Relaxed surfaces of Sr3SiO (Pnma)

Miller indices refer to the conventional cell with roughly a = 7.1 Å, b = 10.1 Å, c = 7.1 Å. A slab's termination, or an adsorbate's site, needn't be the most stable one. Unless it was free, the lattice is the bulk crystal's, which may come from another functional.

A (110) slab (8 O, 8 Si and 24 Sr atoms), relaxed in r2SCAN+rVV10:
40
Lattice="7.1025 0 0 0 12.3011 0 0 0 27.075" pbc="T T F"
Sr 4.022 12.268 7.923
Sr 1.335 9.408 7.957
Sr 1.385 2.75 8.054
Si 0.17 12.261 8.112
O 3.417 1.915 9.236
O 0.04 8.28 9.45
Sr 5.294 7.016 10.053
Sr 5.671 1.504 10.519
Si 3.402 10.039 10.627
Sr 6.586 10.287 10.643
Si 0.207 4.206 10.72
Sr 2.014 0.59 10.783
Sr 3.373 3.924 10.761
Sr 1.592 7.248 10.94
O 3.694 6.117 11.97
O 7.06 0.02 12.179
Sr 5.604 5.104 13.273
Si 3.623 2.169 13.41
Sr 3.949 8.227 13.377
Sr 5.038 11.709 13.489
Sr 1.487 10.844 13.586
Sr 0.398 2.025 13.698
Si 0.072 8.084 13.665
Sr 2.053 5.149 13.802
O 3.509 10.233 14.896
O 0.143 4.136 15.105
Sr 5.144 3.004 16.135
Sr 6.924 6.329 16.314
Sr 5.565 9.662 16.292
Si 6.953 0.213 16.448
Si 3.758 6.047 16.355
Sr 3.034 12.267 16.432
Sr 2.12 8.749 16.556
Sr 1.743 3.236 17.022
O 3.591 1.972 17.625
O 6.968 8.337 17.839
Sr 4.936 7.503 19.021
Si 3.722 10.293 18.963
Sr 4.886 0.844 19.118
Sr 0.471 10.286 19.152
